Relaxed surfaces of ZrC2Gd2Cl (P-3m1)

Miller indices refer to the conventional cell with roughly a = 3.5 Å, c = 9.6 Å. A slab's termination, or an adsorbate's site, needn't be the most stable one. Unless it was free, the lattice is the bulk crystal's, which may come from another functional.

A (0001) slab (4 C, 2 Cl, 4 Gd and 2 Zr atoms, net moment 29.1 μB), relaxed in r2SCAN with the first 5 atoms held:
12
Lattice="3.5327 0 0 -1.7663 3.0594 0 0 0 32.6128" pbc="T T F"
Zr 0 0 12.56
C 0 2.04 13.929
Gd 1.766 1.02 15.203
Cl 0 0 17.41
Gd 0 2.04 19.617
Cl 0 0 7.993
Gd 0 2.04 9.845
C 1.766 1.02 11.268
C 1.766 1.02 20.881
Zr 0 0 22.269
C 0 2.04 23.609
Gd 1.766 1.02 24.941

A (01-12) slab (8 C, 4 Cl, 8 Gd and 4 Zr atoms, net moment 57.3 μB), relaxed in r2SCAN:
24
Lattice="3.5327 0 0 0 11.4686 0 0 0 23.8127" pbc="T T F"
Gd 1.766 6.575 7.604
Cl 0 3.947 7.754
C 0 8.004 8.133
Gd 1.766 1.504 8.263
C 0 11.332 8.337
Zr 1.766 9.807 8.424
Cl 1.766 5.685 10.421
Gd 0 8.055 10.51
C 1.766 9.692 10.649
C 1.766 1.668 10.68
Gd 0 3.293 10.721
Zr 0 11.444 10.726
Zr 1.766 1.657 13.087
Gd 1.766 9.808 13.092
C 0 11.432 13.133
C 0 3.409 13.164
Gd 1.766 5.046 13.303
Cl 0 7.416 13.392
Zr 0 3.294 15.389
C 1.766 1.769 15.476
Gd 0 0.128 15.55
C 1.766 5.097 15.679
Cl 1.766 9.154 16.059
Gd 0 6.526 16.208

A (0001) slab (8 C, 4 Cl, 8 Gd and 4 Zr atoms, net moment 57.9 μB), relaxed in r2SCAN:
24
Lattice="3.5327 0 0 0 6.1188 0 0 0 34.8199" pbc="T T F"
Cl 0 0.038 7.91
Gd 1.766 5.089 9.845
Gd 0 2.035 9.862
C 1.766 1.013 11.195
C 0 4.087 11.229
Zr 1.766 3.069 12.536
Zr 0 6.105 12.536
C 0 2.04 13.941
C 1.766 5.096 13.938
Gd 1.766 1.019 15.195
Gd 0 4.077 15.2
Cl 0 0.001 17.411
Cl 1.766 3.058 17.409
Gd 0 2.041 19.625
Gd 1.766 5.101 19.62
C 1.766 1.02 20.878
C 0 4.082 20.882
Zr 1.766 3.073 22.284
Zr 0 6.109 22.284
C 0 2.046 23.625
C 1.766 5.091 23.591
Gd 1.766 1.025 24.958
Gd 0 4.089 24.975
Cl 1.766 3.022 26.909

A (01-13) slab (10 C, 5 Cl, 10 Gd and 5 Zr atoms, net moment 72.5 μB), relaxed in r2SCAN with the first 10 atoms held:
30
Lattice="3.5327 0 0 -1.7663 13.3539 0 0 0 25.7551" pbc="T T F"
Cl 1.766 9.831 11.378
Gd 0 7.527 12.155
C 1.766 5.901 12.289
Zr 0 4.205 12.489
C 1.766 2.51 12.69
Gd 0 0.884 12.824
Cl 0 11.934 13.601
Gd 1.766 9.63 14.377
C 0 8.004 14.511
Zr 1.766 6.308 14.712
Gd 0 3.254 7.68
C 1.766 1.619 8.033
Gd 1.766 10.12 8.168
Zr 0 0.118 8.314
C 0 11.636 8.38
Cl 0 7.766 9.093
Gd 1.766 5.438 9.856
C 0 3.796 10.063
Zr 1.766 2.161 10.331
C 0 0.377 10.508
Gd 0 12.091 10.69
C 0 4.619 14.972
Gd 1.766 2.982 15.15
Cl 0 0.624 15.866
Zr 0 8.3 16.73
C 1.766 10.169 16.662
Gd 0 11.677 16.829
C 1.766 6.84 17.001
Gd 0 5.161 17.345
Cl 1.766 3.102 18.052

A (01-11) slab (8 C, 4 Cl, 8 Gd and 4 Zr atoms, net moment 57.5 μB), relaxed in r2SCAN with the first 9 atoms held:
24
Lattice="3.5327 0 0 -1.7663 10.171 0 0 0 26.7821" pbc="T T F"
C 1.766 9.479 11.526
Zr 1.766 0.92 12.087
C 0 2.533 12.647
Gd 1.766 4.054 13.237
Cl 0 6.466 13.545
Gd 1.766 8.877 13.854
C 1.766 0.228 14.444
Zr 0 1.84 15.004
C 1.766 3.453 15.565
Cl 0 4.88 7.554
Gd 1.766 7.07 7.981
C 0 8.447 8.726
Zr 1.766 10.125 9.424
C 1.766 1.467 9.789
Gd 0 3.07 10.124
Cl 1.766 5.57 10.534
Gd 0 7.883 11
Gd 0 5.036 16.171
Gd 0 9.82 16.837
Cl 1.766 7.345 16.871
C 0 1.221 17.257
Zr 1.766 2.718 17.655
C 0 4.325 18.432
Gd 1.766 5.562 19.334

A (10-11) slab (8 C, 4 Cl, 8 Gd and 4 Zr atoms, net moment 58.8 μB), relaxed in r2SCAN with the first 9 atoms held:
24
Lattice="3.5327 0 0 1.7663 10.171 0 0 0 26.9132" pbc="T T F"
C 3.533 0.079 12.012
Cl 1.766 3.705 12.087
C 3.533 7.331 12.161
Gd 1.766 0.987 13.368
Zr 1.766 8.33 13.545
Gd 3.533 5.503 13.723
C 3.533 9.33 14.93
Cl 3.533 2.785 15.004
C 1.766 6.411 15.079
Gd 3.533 7.365 7.847
Zr 1.766 10.042 8.07
Cl 3.533 4.801 9.031
C 1.766 0.837 9.099
C 1.766 8.212 9.254
Gd 3.533 1.952 10.385
Zr 3.533 9.206 10.729
Gd 1.766 6.349 10.791
Zr 3.533 7.418 16.256
Gd 3.533 0.08 16.514
Gd 1.766 4.617 17.095
C 1.766 8.336 17.808
Cl 1.766 1.833 17.944
C 3.533 5.8 17.852
Gd 3.533 7.609 19.196

A (10-10) slab (8 C, 4 Cl, 8 Gd and 4 Zr atoms, net moment 58.3 μB), relaxed in r2SCAN with the first 8 atoms held:
24
Lattice="3.5327 0 0 0 9.6999 0 0 0 26.6377" pbc="T T F"
C 0 1.369 11.789
Gd 0 7.057 11.789
Gd 1.766 2.643 12.809
C 1.766 8.331 12.809
Zr 0 0 13.829
Cl 0 4.85 13.829
C 1.766 1.369 14.849
Gd 1.766 7.057 14.849
Cl 0 4.959 7.728
Zr 0 0.008 8.087
Gd 1.766 7.005 8.584
C 1.766 1.221 8.793
Gd 0 2.704 9.636
C 0 8.305 9.747
Cl 1.766 4.897 10.777
Zr 1.766 0.003 10.853
C 0 8.314 15.825
Gd 0 2.686 16.062
Zr 1.766 9.655 16.679
Cl 1.766 4.964 17.023
C 0 1.328 17.878
Gd 0 7.237 18.16
C 1.766 8.537 18.643
Gd 1.766 0.971 19.423
